Relaxed surfaces of TiO (C2/m)

Miller indices refer to the conventional cell with roughly a = 9.3 Å, b = 4.1 Å, c = 5.9 Å, beta = 107.5°. A slab's termination, or an adsorbate's site, needn't be the most stable one. Unless it was free, the lattice is the bulk crystal's, which may come from another functional.

A (010) slab with CO added as an adsorbate (1 C, 41 O and 40 Ti atoms, net moment 2 μB), relaxed in r2SCAN+U with the first 20 atoms held:
82
Lattice="9.4865 0 0 -3.6126 11.1994 0 0 0 20.9821" pbc="T T F"
O 3.865 2.8 5.839
O 2.056 8.398 5.846
O 7.419 0.89 6.041
O 0.23 4.756 6.024
O 5.612 6.488 6.044
O -1.579 10.355 6.024
Ti 0.017 0.02 6.111
Ti 3.127 0.906 6.092
O 6.545 3.866 6.069
Ti 4.569 4.715 6.068
Ti -1.784 5.619 6.112
Ti 1.322 6.505 6.094
O -0.658 7.377 6.148
O 4.732 9.468 6.064
Ti 2.76 10.312 6.069
O 1.146 1.782 6.153
Ti 5.815 2.002 6.154
Ti 1.921 3.7 6.154
Ti 4.008 7.602 6.162
Ti 0.108 9.297 6.158
Ti 7.8 0.964 8.142
Ti 6.748 3.813 8.147
Ti -0.114 4.628 8.141
O 3.076 10.36 8.147
Ti 4.74 -0.001 8.162
O 2.792 0.831 8.161
Ti 0.918 1.782 8.193
O 5.814 1.841 8.17
O 8.576 2.799 8.163
O 1.856 3.728 8.195
O 4.871 4.755 8.151
Ti 2.924 5.586 8.172
O 0.993 6.43 8.174
Ti 5.971 6.572 8.157
Ti -0.895 7.369 8.167
O 3.995 7.449 8.191
O 6.771 8.403 8.155
O 0.048 9.33 8.179
Ti 4.952 9.414 8.157
Ti -1.921 10.233 8.151
O 6.572 3.769 10.249
O -0.731 7.437 10.242
Ti 0.241 9.382 10.237
Ti 3.073 0.949 10.267
O 7.557 0.86 10.254
O 1.082 1.821 10.302
Ti 5.647 1.814 10.25
O 3.827 2.805 10.255
Ti 1.984 3.77 10.293
Ti 4.595 4.648 10.27
O 0.113 4.729 10.268
Ti 7.663 5.586 10.259
O 5.727 6.44 10.269
Ti 1.237 6.531 10.299
Ti 3.851 7.395 10.298
O 2.037 8.377 10.257
O 4.832 9.354 10.255
Ti 2.836 10.217 10.252
O -1.672 10.329 10.305
Ti 0.011 0 10.375
Ti 1.164 11.157 12.242
O 2.907 0.81 12.289
Ti 7.718 0.966 12.262
O 5.793 1.772 12.332
O 1.737 3.742 12.336
Ti 6.484 3.659 12.289
Ti -0.239 4.667 12.34
Ti 2.889 5.598 12.337
Ti -0.803 7.435 12.275
O 4.068 7.41 12.304
O 0.033 9.383 12.274
Ti 4.891 9.381 12.262
O 4.907 4.778 12.4
O 0.908 6.394 12.414
Ti 6 6.552 12.351
Ti -1.797 10.25 12.379
O 3.137 10.376 12.353
Ti 1.13 1.84 12.46
O 8.345 2.848 12.605
O -2.676 8.406 12.609
C 9.415 0.038 12.736
O 0.934 0.216 13.726

A (010) slab with CO added as an adsorbate (1 C, 41 O and 40 Ti atoms), relaxed in r2SCAN+U with the first 20 atoms held:
82
Lattice="9.4865 0 0 -3.6126 11.1994 0 0 0 20.9821" pbc="T T F"
O 3.865 2.8 5.839
O 2.056 8.398 5.846
O 7.419 0.89 6.041
O 0.23 4.756 6.024
O 5.612 6.488 6.044
O -1.579 10.355 6.024
Ti 0.017 0.02 6.111
Ti 3.127 0.906 6.092
O 6.545 3.866 6.069
Ti 4.569 4.715 6.068
Ti -1.784 5.619 6.112
Ti 1.322 6.505 6.094
O -0.658 7.377 6.148
O 4.732 9.468 6.064
Ti 2.76 10.312 6.069
O 1.146 1.782 6.153
Ti 5.815 2.002 6.154
Ti 1.921 3.7 6.154
Ti 4.008 7.602 6.162
Ti 0.108 9.297 6.158
Ti 7.796 0.963 8.149
Ti 6.749 3.811 8.141
Ti -0.113 4.625 8.138
O 4.871 4.754 8.149
Ti -1.92 10.232 8.15
O 2.803 0.838 8.153
Ti 0.918 1.777 8.193
O 5.805 1.842 8.177
O 8.577 2.796 8.165
O 1.855 3.727 8.191
Ti 2.924 5.588 8.171
O 0.992 6.429 8.171
Ti 5.97 6.57 8.156
Ti -0.898 7.364 8.16
O 3.996 7.448 8.195
O 6.767 8.402 8.156
O 0.051 9.324 8.181
Ti 4.95 9.414 8.165
O 3.068 10.354 8.154
Ti 1.127 11.195 8.16
O 7.532 0.847 10.25
O 3.825 2.795 10.244
O 6.566 3.756 10.246
O -0.736 7.428 10.23
Ti 0.212 9.347 10.245
Ti 3.079 0.927 10.265
O 1.118 1.816 10.288
Ti 5.642 1.816 10.251
Ti 1.99 3.776 10.286
Ti 4.593 4.644 10.268
O 0.116 4.724 10.263
Ti 7.662 5.577 10.254
O 5.725 6.437 10.266
Ti 1.24 6.529 10.295
Ti 3.851 7.398 10.305
O 2.034 8.383 10.254
O 4.797 9.371 10.275
Ti 2.796 10.234 10.263
O -1.64 10.344 10.253
Ti -3.583 11.188 10.375
O 0.071 9.356 12.245
O 2.995 0.812 12.297
Ti 7.737 0.986 12.269
O 5.784 1.792 12.294
O 1.75 3.739 12.332
Ti 6.492 3.678 12.299
Ti -0.225 4.665 12.336
Ti 2.893 5.598 12.332
Ti 5.992 6.551 12.346
Ti -0.801 7.417 12.269
O 4.057 7.399 12.306
Ti 4.885 9.389 12.306
Ti 1.165 11.167 12.343
O 4.901 4.777 12.4
O 0.92 6.387 12.409
Ti -1.802 10.207 12.411
O 3.075 10.418 12.367
Ti 1.194 1.826 12.455
O 8.336 2.87 12.614
O -2.663 8.36 12.644
C 9.451 0.068 12.748
O 0.949 0.276 13.753

A (010) slab (40 O and 40 Ti atoms), relaxed in r2SCAN+U with the first 20 atoms held:
80
Lattice="9.4865 0 0 -3.6126 11.1994 0 0 0 20.9821" pbc="T T F"
O 3.865 2.8 5.839
O 2.056 8.398 5.846
O 7.419 0.89 6.041
O 0.23 4.756 6.024
O 5.612 6.488 6.044
O -1.579 10.355 6.024
Ti 0.017 0.02 6.111
Ti 3.127 0.906 6.092
O 6.545 3.866 6.069
Ti 4.569 4.715 6.068
Ti -1.784 5.619 6.112
Ti 1.322 6.505 6.094
O -0.658 7.377 6.148
O 4.732 9.468 6.064
Ti 2.76 10.312 6.069
O 1.146 1.782 6.153
Ti 5.815 2.002 6.154
Ti 1.921 3.7 6.154
Ti 4.008 7.602 6.162
Ti 0.108 9.297 6.158
Ti 6.749 3.806 8.143
Ti -0.111 4.626 8.144
Ti -1.92 10.229 8.143
Ti 4.74 0.005 8.18
O 2.804 0.834 8.169
Ti 7.778 0.968 8.159
Ti 0.92 1.789 8.176
O 5.792 1.847 8.189
O 8.573 2.8 8.155
O 1.859 3.732 8.193
O 4.874 4.748 8.155
Ti 2.924 5.577 8.175
O 0.993 6.431 8.17
Ti 5.973 6.564 8.155
Ti -0.899 7.367 8.154
O 3.993 7.435 8.19
O 6.765 8.398 8.15
O 0.054 9.325 8.186
Ti 4.939 9.406 8.152
O 3.061 10.351 8.16
O 1.091 1.817 10.22
O -0.749 7.438 10.224
Ti 0.188 9.344 10.239
Ti -0.003 0.007 10.265
O 7.518 0.838 10.273
Ti 3.042 0.947 10.299
Ti 5.647 1.791 10.279
O 3.825 2.786 10.292
O 6.593 3.742 10.251
Ti 1.99 3.781 10.303
Ti 4.618 4.627 10.282
O 0.124 4.74 10.276
Ti 7.672 5.579 10.258
O 5.738 6.433 10.265
Ti 1.24 6.549 10.287
Ti 3.854 7.386 10.283
O 2.034 8.392 10.26
O 4.789 9.355 10.253
Ti 2.813 10.228 10.298
O -1.676 10.335 10.261
O 0.045 9.445 12.238
O 5.838 1.73 12.316
Ti 6.607 3.615 12.293
Ti 2.916 5.625 12.318
Ti 6.033 6.525 12.337
O 4.089 7.379 12.288
Ti -0.797 7.503 12.252
Ti 4.881 9.327 12.303
Ti -1.937 10.279 12.349
O 2.815 0.762 12.379
Ti 7.862 0.914 12.36
Ti 1.117 1.992 12.413
O 1.807 3.864 12.366
Ti -0.2 4.723 12.356
O 5 4.757 12.399
O 0.911 6.46 12.4
O 3.139 10.357 12.411
Ti 1.172 11.183 12.387
O 8.492 2.858 12.601
O -2.7 8.399 12.623
